Relaxed structures: F-43m AlP(111)A on P-3m1 La2O3(0001)

4 cells of AlP(111)A on 4 of La2O3(0001), with [1-10] along [11-20]; the film is strained by +1.6% and +1.6% in the plane and −0.6% along its normal. The learned potential PET-MAD placed the film on the substrate, for up to three pairs of terminations. DFT then relaxed up to 6 Å on each side of the interface, with the rest of the substrate held and the rest of the film rigid, and the same atoms of each slab alone.

The interface (28 Al, 24 La, 36 O and 28 P atoms), relaxed in r2SCAN+rVV10:
116
Lattice="7.8482 0 0 -3.9241 6.7967 0 0 0 51.84" pbc="T T F"
O -0.001 2.262 6.642
O 3.923 2.262 6.642
O -1.963 5.66 6.642
O 1.961 5.66 6.642
La 1.959 1.127 7.27
La 5.883 1.127 7.27
La -0.003 4.525 7.27
La 3.921 4.525 7.27
O 0.003 0.007 8.805
O 3.927 0.007 8.805
O -1.959 3.405 8.805
O 1.965 3.405 8.805
La -0.003 2.263 10.299
La 3.921 2.263 10.299
La -1.965 5.662 10.299
La 1.959 5.662 10.299
O 1.964 1.134 10.972
O 5.888 1.134 10.972
O 0.002 4.532 10.972
O 3.926 4.532 10.972
O 0 2.266 12.738
O 3.924 2.266 12.738
O -1.962 5.664 12.738
O 1.962 5.664 12.738
La 1.962 1.133 13.396
La 5.886 1.133 13.396
La 0 4.531 13.396
La 3.924 4.531 13.396
O 0 0 14.887
O 3.924 0 14.887
O -1.962 3.398 14.887
O 1.962 3.398 14.887
La 0 2.266 16.378
La 3.924 2.266 16.378
La -1.962 5.664 16.378
La 1.962 5.664 16.378
O 1.962 1.133 17.036
O 5.886 1.133 17.036
O 0 4.531 17.036
O 3.924 4.531 17.036
O 1.963 5.664 18.719
O 0.023 2.252 18.883
O 3.901 2.252 18.885
O -1.962 5.69 18.885
La 5.886 1.088 19.477
La 0.04 4.553 19.477
La 3.885 4.553 19.476
La 1.961 1.133 19.551
O 1.96 3.671 20.972
O 0.239 6.659 20.976
O 3.689 6.661 20.973
O -1.96 3.394 21.13
O 1.965 1.132 22.214
La -0.003 2.267 22.488
La 3.933 2.266 22.488
La -1.959 5.658 22.488
La 1.964 5.662 22.452
O 5.889 1.147 23.237
O -0.013 4.521 23.236
O 3.942 4.521 23.235
Al 5.89 1.233 25.069
Al -0.086 4.478 25.068
Al 4.016 4.478 25.067
P 0.136 2.187 25.502
P 3.795 2.187 25.502
P -1.96 5.814 25.502
P 1.965 5.662 25.613
Al 0.012 2.259 27.859
Al 3.919 2.258 27.859
Al -1.959 5.671 27.859
Al 1.965 5.661 27.982
P -1.958 3.396 28.638
P 0.014 0.004 28.664
P 3.917 0.003 28.664
P 1.966 3.384 28.664
Al -1.959 3.396 31.028
Al 1.966 3.396 31.028
Al -3.921 6.794 31.028
Al 0.003 6.794 31.028
P 1.966 1.13 31.793
P 5.89 1.13 31.793
P 0.004 4.528 31.793
P 3.928 4.528 31.793
Al 1.965 1.13 34.163
Al 5.89 1.13 34.163
Al 0.003 4.529 34.163
Al 3.928 4.529 34.163
P 0.004 2.263 34.928
P 3.928 2.263 34.928
P -1.959 5.661 34.928
P 1.966 5.661 34.928
Al 0.003 2.263 37.298
Al 3.928 2.263 37.298
Al -1.959 5.661 37.298
Al 1.965 5.661 37.298
P -1.959 3.396 38.063
P 1.966 3.396 38.063
P -3.921 6.794 38.063
P 0.004 6.794 38.063
Al -1.959 3.396 40.434
Al 1.966 3.396 40.434
Al -3.921 6.794 40.434
Al 0.003 6.794 40.434
P 1.955 1.135 41.131
P 5.892 1.131 41.131
P 0.005 4.522 41.131
P 3.929 4.53 41.366
Al 1.814 1.222 43.471
Al 6.028 1.217 43.467
Al -0.007 4.356 43.472
Al 3.921 4.536 43.836
P 3.923 2.15 44.325
P -1.857 5.727 44.327
P 1.846 5.719 44.33
P -0.007 2.26 44.49
Al 3.921 0.005 45.202

The strained slab of F-43m AlP(111)A alone (28 Al and 28 P atoms), relaxed in r2SCAN+rVV10:
56
Lattice="7.8482 0 0 -3.9241 6.7967 0 0 0 33.6" pbc="T T F"
Al 5.891 1.287 6.907
Al -0.134 4.444 6.906
Al 4.068 4.445 6.907
P 0.169 2.164 6.954
P 3.766 2.166 6.954
P 1.966 5.658 7.016
P -1.957 5.846 6.954
Al 0.012 2.256 9.332
Al 3.923 2.256 9.333
Al -1.956 5.665 9.332
Al 1.968 5.658 9.441
P -1.956 3.392 10.155
P 1.968 3.383 10.151
P -3.91 6.795 10.152
P -0.002 6.795 10.152
Al -1.957 3.392 12.521
Al 1.967 3.392 12.521
Al -3.919 6.791 12.521
Al 0.005 6.791 12.521
P 1.967 1.127 13.286
P 5.891 1.127 13.286
P 0.005 4.525 13.286
P 3.929 4.525 13.286
Al 1.967 1.127 15.657
Al 5.891 1.127 15.657
Al 0.005 4.525 15.657
Al 3.929 4.525 15.657
P 0.005 2.26 16.422
P 3.929 2.26 16.422
P -1.957 5.658 16.422
P 1.967 5.658 16.422
Al 0.005 2.26 18.792
Al 3.929 2.26 18.792
Al -1.957 5.658 18.792
Al 1.967 5.658 18.792
P -1.957 3.392 19.557
P 1.967 3.392 19.557
P -3.919 6.791 19.557
P 0.005 6.791 19.557
Al -1.957 3.392 21.927
Al 1.967 3.392 21.927
Al -3.919 6.791 21.927
Al 0.005 6.791 21.927
P 1.957 1.132 22.625
P 5.894 1.127 22.624
P 0.007 4.519 22.624
P 3.93 4.527 22.86
Al 1.816 1.219 24.965
Al 6.03 1.214 24.961
Al -0.005 4.353 24.966
Al 3.923 4.532 25.329
P 3.925 2.147 25.819
P -1.855 5.724 25.821
P 1.848 5.716 25.823
P -0.005 2.256 25.983
Al 3.923 0.001 26.695

The interface (28 Al, 24 La, 36 O and 28 P atoms), relaxed in r2SCAN+rVV10:
116
Lattice="7.8482 0 0 -3.9241 6.7967 0 0 0 51.84" pbc="T T F"
O -0.001 2.262 6.637
O 3.923 2.262 6.637
O -1.963 5.66 6.637
O 1.961 5.66 6.637
La 1.959 1.127 7.265
La 5.883 1.127 7.265
La -0.003 4.525 7.265
La 3.921 4.525 7.265
O 0.003 0.007 8.8
O 3.927 0.007 8.8
O -1.959 3.405 8.8
O 1.965 3.405 8.8
La -0.003 2.263 10.294
La 3.921 2.263 10.294
La -1.965 5.662 10.294
La 1.959 5.662 10.294
O 1.964 1.134 10.968
O 5.888 1.134 10.968
O 0.002 4.532 10.968
O 3.926 4.532 10.968
O 0 2.266 12.734
O 3.924 2.266 12.734
O -1.962 5.664 12.734
O 1.962 5.664 12.734
La 1.962 1.133 13.392
La 5.886 1.133 13.392
La 0 4.531 13.392
La 3.924 4.531 13.392
O 0 0 14.882
O 3.924 0 14.882
O -1.962 3.398 14.882
O 1.962 3.398 14.882
La 0 2.266 16.373
La 3.924 2.266 16.373
La -1.962 5.664 16.373
La 1.962 5.664 16.373
O 1.962 1.133 17.031
O 5.886 1.133 17.031
O 0 4.531 17.031
O 3.924 4.531 17.031
O 0.005 2.263 18.711
O 3.909 2.267 18.934
O -1.971 5.677 18.933
O 1.984 5.652 18.867
La 1.878 1.181 19.496
La 5.941 1.151 19.501
La 0.012 4.475 19.502
La 3.923 4.532 19.501
O -1.65 3.218 21.049
O -0.023 0.395 21.091
O 1.609 3.222 21.09
O 0.132 6.72 21.193
O 3.894 4.55 21.904
La 3.923 2.242 22.404
La -1.942 5.678 22.405
La 1.972 5.659 22.504
La -0.059 2.3 22.619
O 5.807 1.01 23.525
O 1.976 1.126 23.53
O 0.067 4.662 23.525
P 4.883 3.978 24.438
Al 5.804 1.086 25.318
Al 1.906 1.167 25.329
Al 0 4.627 25.318
P 3.823 0.059 26.138
P -1.74 3.271 26.105
P -0.085 0.16 26.161
P 1.783 3.394 26.162
Al 3.763 4.626 26.366
Al 3.711 0.125 28.548
Al 7.596 0.252 28.542
Al 1.62 3.493 28.543
Al 5.423 3.667 28.453
P 3.603 2.382 29.276
P -0.408 2.502 29.278
P 1.747 5.79 29.252
P -2.223 5.887 29.275
Al -0.28 2.429 31.649
Al 3.644 2.429 31.649
Al -2.242 5.827 31.649
Al 1.682 5.827 31.649
P 1.682 1.296 32.414
P 5.606 1.296 32.414
P -0.28 4.695 32.414
P 3.644 4.695 32.414
Al 1.682 1.296 34.785
Al 5.606 1.296 34.785
Al -0.28 4.695 34.785
Al 3.644 4.695 34.785
P 3.644 0.163 35.55
P 7.568 0.163 35.55
P 1.682 3.562 35.55
P 5.606 3.562 35.55
Al 3.644 0.163 37.92
Al 7.568 0.163 37.92
Al 1.682 3.562 37.92
Al 5.606 3.562 37.92
P -0.28 2.429 38.685
P 3.644 2.429 38.685
P -2.242 5.827 38.685
P 1.682 5.827 38.685
Al -0.309 2.417 41.06
Al 3.65 2.419 41.061
Al -2.253 5.826 41.051
Al 1.671 5.846 41.061
P 1.671 1.321 41.824
P 5.594 1.296 41.795
P -0.268 4.679 41.824
P 3.611 4.681 41.825
Al 1.662 0.81 44.137
Al -0.711 4.929 44.135
Al 4.049 4.938 44.14
Al 5.587 1.296 44.176
P 3.662 0.179 45.1
P 7.513 0.183 45.104
P 5.591 3.52 45.103

The strained slab of F-43m AlP(111)A alone (28 Al and 28 P atoms), relaxed in r2SCAN+rVV10:
56
Lattice="7.8482 0 0 -3.9241 6.7967 0 0 0 34.56" pbc="T T F"
P -2.214 5.808 6.615
Al 1.71 0.99 8.066
Al -0.5 4.819 8.066
Al 3.92 4.82 8.067
P 1.711 3.542 8.495
Al 5.634 1.278 8.942
P 3.675 0.147 9.109
P 7.593 0.147 9.11
P 5.634 3.54 9.11
Al 1.711 3.544 11.057
Al 3.687 0.154 11.455
Al 7.581 0.154 11.455
Al 5.634 3.526 11.455
P -0.199 2.442 12.108
P 3.62 2.441 12.109
P 1.71 5.748 12.109
P -2.214 5.809 12.149
Al -0.252 2.411 14.49
Al 3.672 2.411 14.49
Al -2.214 5.809 14.49
Al 1.71 5.809 14.49
P 1.71 1.278 15.255
P 5.635 1.278 15.255
P -0.252 4.676 15.255
P 3.672 4.676 15.255
Al 1.71 1.278 17.626
Al 5.634 1.278 17.626
Al -0.252 4.676 17.626
Al 3.672 4.676 17.626
P 3.672 0.145 18.391
P 7.597 0.145 18.391
P 1.71 3.543 18.391
P 5.635 3.543 18.391
Al 3.672 0.145 20.761
Al 7.596 0.145 20.761
Al 1.71 3.543 20.761
Al 5.634 3.543 20.761
P -0.252 2.411 21.526
P 3.672 2.411 21.526
P -2.214 5.809 21.526
P 1.71 5.809 21.526
Al -0.28 2.399 23.901
Al 3.679 2.401 23.902
Al -2.225 5.808 23.892
Al 1.699 5.828 23.902
P 5.622 1.277 24.637
P 1.699 1.303 24.665
P -0.24 4.661 24.665
P 3.639 4.662 24.667
Al 1.69 0.791 26.978
Al 5.615 1.278 27.017
Al -0.683 4.911 26.976
Al 4.077 4.919 26.981
P 3.691 0.161 27.941
P 7.541 0.165 27.945
P 5.619 3.502 27.944
